Relaxed surfaces of CaCu4Si3 (P4/mmm)

Miller indices refer to the conventional cell with roughly a = 4.0 Å, c = 7.7 Å. A slab's termination, or an adsorbate's site, needn't be the most stable one. Unless it was free, the lattice is the bulk crystal's, which may come from another functional.

A (101) slab (6 Ca, 24 Cu and 18 Si atoms), relaxed in r2SCAN:
48
Lattice="8.0315 0 0 0 8.5194 0 0 0 25.645" pbc="T T F"
Ca 0 0.217 7.673
Cu 0 5.583 8.362
Cu 4.016 5.488 8.474
Si 2.045 6.653 8.51
Si 5.987 6.653 8.51
Si 0 3.321 9.118
Cu 2.017 2.203 9.248
Cu 6.015 2.203 9.248
Si 4.016 3.376 9.492
Cu 1.964 4.597 9.717
Cu 6.068 4.597 9.717
Si 2.058 0.019 9.839
Si 5.973 0.019 9.839
Cu 0 1.188 10.425
Cu 4.016 1.196 10.471
Ca 0 6.629 11.066
Ca 4.016 6.633 11.103
Cu 0 3.553 11.525
Cu 4.016 3.464 11.851
Cu 1.99 0.262 12.208
Cu 6.042 0.262 12.208
Si 1.998 4.655 12.23
Si 6.033 4.655 12.23
Si 0 1.514 12.771
Si 4.016 1.327 12.874
Cu 2.026 2.578 13.437
Cu 6.006 2.578 13.437
Si 2.017 6.705 13.415
Si 6.014 6.705 13.415
Cu 0 7.896 13.794
Cu 4.016 7.807 14.12
Ca 0 4.727 14.542
Ca 4.016 4.732 14.579
Cu 0 1.645 15.174
Cu 4.016 1.652 15.22
Si 1.958 2.822 15.806
Si 6.074 2.822 15.806
Cu 2.052 6.763 15.928
Cu 5.979 6.763 15.928
Si 0 7.984 16.153
Cu 1.999 0.638 16.397
Cu 6.032 0.638 16.397
Si 4.016 8.04 16.527
Si 1.971 4.707 17.135
Si 6.061 4.707 17.135
Cu 0 5.872 17.171
Cu 4.016 5.777 17.283
Ca 4.016 2.623 17.972

A (101) slab (3 Ca, 12 Cu and 9 Si atoms), relaxed in r2SCAN with the first 8 atoms held:
24
Lattice="4.0158 0 0 0 8.5194 0 0 0 25.0283" pbc="T T F"
Cu 0 1.628 11.052
Cu 2.008 6.893 11.589
Si 2.008 2.752 11.652
Si 0 8.047 12.206
Cu 2.008 0.681 12.822
Si 2.008 4.823 12.759
Cu 0 5.947 13.36
Ca 0 2.841 13.977
Cu 0 3.608 7.818
Si 2.008 4.725 7.958
Cu 2.008 0.291 8.581
Si 0 1.438 8.717
Cu 2.008 2.669 9.158
Si 2.008 6.647 9.203
Cu 0 7.809 9.801
Ca 0 4.739 10.468
Cu 0 8.256 14.561
Si 2.008 0.932 15.16
Cu 2.008 4.895 15.295
Si 0 6.144 15.778
Cu 2.008 7.3 15.906
Si 2.008 2.818 16.586
Cu 0 3.944 16.602
Ca 0 0.749 17.339

A (102) slab (4 Ca, 16 Cu and 12 Si atoms), relaxed in r2SCAN:
32
Lattice="4.0158 0 0 0 10.9982 0 0 0 25.1609" pbc="T T F"
Si 2.008 10.223 7.981
Cu 0 4.707 8.333
Ca 0 7.992 8.301
Si 0 2.366 8.617
Cu 0 0.013 8.747
Si 2.008 5.814 8.762
Cu 2.008 3.54 9.33
Cu 2.008 1.128 9.583
Cu 2.008 9.66 10.307
Si 2.008 7.337 10.602
Cu 0 1.91 10.991
Ca 0 5.122 11.181
Si 0 10.547 11.198
Cu 0 8.197 11.595
Si 2.008 2.852 11.688
Cu 2.008 0.501 12.231
Cu 2.008 6.832 12.93
Si 2.008 4.481 13.473
Cu 0 10.135 13.566
Ca 0 2.211 13.98
Si 0 7.784 13.963
Cu 0 5.424 14.17
Si 2.008 10.994 14.559
Cu 2.008 8.672 14.854
Cu 2.008 6.205 15.578
Cu 2.008 3.793 15.831
Si 2.008 1.519 16.399
Cu 0 7.321 16.414
Si 0 4.967 16.544
Cu 0 2.627 16.828
Ca 0 10.34 16.86
Si 2.008 8.108 17.18

A (103) slab (5 Ca, 20 Cu and 15 Si atoms), relaxed in r2SCAN with the first 13 atoms held:
40
Lattice="4.0158 0 0 0 14.1983 0 0 0 25.7779" pbc="T T F"
Ca 0 3.976 11.826
Si 2.008 6.301 11.76
Cu 2.008 8.679 11.779
Si 2.008 1.651 11.893
Cu 2.008 13.471 11.874
Cu 0 6.976 12.842
Si 0 9.372 12.889
Cu 0 11.768 12.936
Si 2.008 2.894 13.885
Cu 2.008 5.272 13.904
Ca 0 0.569 13.952
Cu 2.008 10.064 13.999
Si 2.008 12.442 14.018
Si 2.008 12.943 7.527
Ca 0 10.77 7.657
Cu 0 13.693 8.347
Si 0 1.816 8.717
Cu 0 4.147 8.979
Cu 2.008 0.351 9.42
Si 2.008 9.624 9.54
Si 2.008 5.125 9.642
Cu 2.008 2.773 9.714
Ca 0 7.36 9.679
Cu 2.008 11.958 9.737
Cu 0 10.297 10.707
Si 0 12.708 10.71
Cu 0 0.895 10.945
Cu 2.008 7.623 14.364
Cu 0 3.759 14.805
Si 0 6.201 15.066
Cu 0 8.78 15.18
Cu 2.008 1.777 16.079
Si 2.008 13.633 16.111
Ca 0 11.427 16.253
Cu 2.008 4.134 16.449
Si 2.008 9.018 16.444
Si 2.008 6.654 16.719
Cu 0 0.459 16.795
Si 0 2.831 17.072
Cu 0 5.266 17.135

A (112) slab (5 Ca, 20 Cu and 15 Si atoms), relaxed in r2SCAN:
40
Lattice="5.6792 0 0 0 9.4184 0 0 0 25.4973" pbc="T T F"
Si 0 3.338 7.351
Cu 1.244 1.506 8.069
Cu 4.435 1.506 8.069
Ca 2.84 4.293 8.104
Si 0 8.969 8.346
Si 0 5.11 8.801
Cu 1.227 7.066 8.869
Cu 4.452 7.066 8.869
Si 2.84 1.674 9.735
Cu 1.489 9.21 10.16
Cu 4.19 9.21 10.16
Ca 0 2.607 10.549
Si 2.84 7.26 10.507
Cu 1.374 5.37 10.799
Cu 4.305 5.37 10.799
Si 2.84 3.539 11.158
Si 0 9.334 12.025
Cu 1.432 7.458 12.428
Cu 4.247 7.458 12.428
Ca 2.84 0.857 12.749
Si 0 5.567 12.749
Cu 1.432 3.675 13.069
Cu 4.247 3.675 13.069
Si 0 1.8 13.473
Si 2.84 7.594 14.34
Cu 1.374 5.763 14.698
Cu 4.305 5.763 14.698
Ca 0 8.526 14.949
Si 2.84 3.873 14.99
Cu 1.489 1.923 15.337
Cu 4.19 1.923 15.337
Si 2.84 0.04 15.763
Cu 1.227 4.067 16.628
Cu 4.452 4.067 16.628
Si 0 6.023 16.696
Si 0 2.164 17.152
Cu 1.244 0.209 17.428
Cu 4.435 0.209 17.428
Ca 2.84 6.841 17.393
Si 0 7.795 18.146
